Relaxed structures: CdCl2 on Mo0.5W0.5Te2

In the stack, the two sheets are strained by up to about 3% to share a cell.

The stack (Cd13Cl26Mo8Te32W8), relaxed in r2SCAN+rVV10:
87
Lattice="13.9892 0 0 -6.9947 12.1151 0 0 0 24.1117" pbc="T T F"
Te -0.002 2.018 6.984
Te 3.5 2.022 6.986
Te 6.994 2.021 6.982
Te 10.494 2.021 6.986
Te -1.752 5.045 6.98
Te 1.751 5.047 6.985
Te 5.245 5.047 6.984
Te 8.743 5.049 6.986
Te -3.502 8.076 6.978
Te 0.002 8.076 6.979
Te 3.498 8.074 6.981
Te 6.995 8.078 6.986
Te -5.249 11.106 6.982
Te -1.746 11.109 6.98
Te 1.75 11.105 6.979
Te 5.249 11.106 6.987
Mo 0.003 0.003 8.801
W 3.496 0 8.797
Mo 7.002 0.003 8.792
Mo -1.747 3.03 8.8
W 1.745 3.025 8.801
Mo 5.251 3.031 8.801
W 8.741 3.028 8.801
Mo -3.497 6.062 8.795
W -0.006 6.053 8.793
Mo 3.5 6.056 8.799
W 6.99 6.057 8.802
Mo -5.245 9.092 8.796
W -1.753 9.086 8.787
Mo 1.753 9.085 8.791
W 5.242 9.084 8.801
W 3.496 12.113 8.8
Te -0.003 2.02 10.619
Te 3.504 2.02 10.614
Te 6.998 2.015 10.616
Te 10.494 2.019 10.616
Te 1.744 5.048 10.611
Te 5.243 5.046 10.621
Te -1.757 5.051 10.61
Te 8.745 5.054 10.615
Te -3.499 8.084 10.604
Te -0.002 8.077 10.596
Te 3.491 8.07 10.612
Te 6.997 8.081 10.615
Te -5.243 11.109 10.614
Te -1.739 11.107 10.599
Te 1.749 11.096 10.607
Te 5.249 11.104 10.616
Cl 12.148 0.793 14.228
Cl 1.921 1.72 14.231
Cl 5.684 2.658 14.232
Cl 9.457 3.584 14.231
Cl -0.756 4.515 14.238
Cl 3.006 5.455 14.233
Cl 6.768 6.379 14.23
Cl -3.455 7.304 14.247
Cl 4.08 9.187 14.236
Cl 7.837 10.105 14.234
Cl -2.39 11.041 14.248
Cl 1.379 11.984 14.243
Cl 0.316 8.249 14.255
Cd 0.309 0.171 15.659
Cd 4.075 1.105 15.66
Cd 7.841 2.036 15.661
Cd 11.608 2.964 15.66
Cd 1.387 3.897 15.659
Cd 5.152 4.831 15.657
Cd 8.917 5.758 15.66
Cd -1.304 6.69 15.665
Cd 2.466 7.625 15.661
Cd 6.231 8.557 15.659
Cd -3.997 9.489 15.664
Cd -0.229 10.424 15.665
Cd 3.54 11.354 15.66
Cl 6.227 0.481 17.085
Cl 9.996 1.411 17.084
Cl -0.23 2.342 17.086
Cl 3.536 3.277 17.084
Cl 7.304 4.208 17.084
Cl -2.918 5.138 17.085
Cl 0.849 6.071 17.084
Cl 4.615 7.005 17.083
Cl 8.381 7.935 17.084
Cl -1.843 8.869 17.085
Cl 1.925 9.8 17.084
Cl 5.691 10.734 17.084
Cl -4.533 11.664 17.085
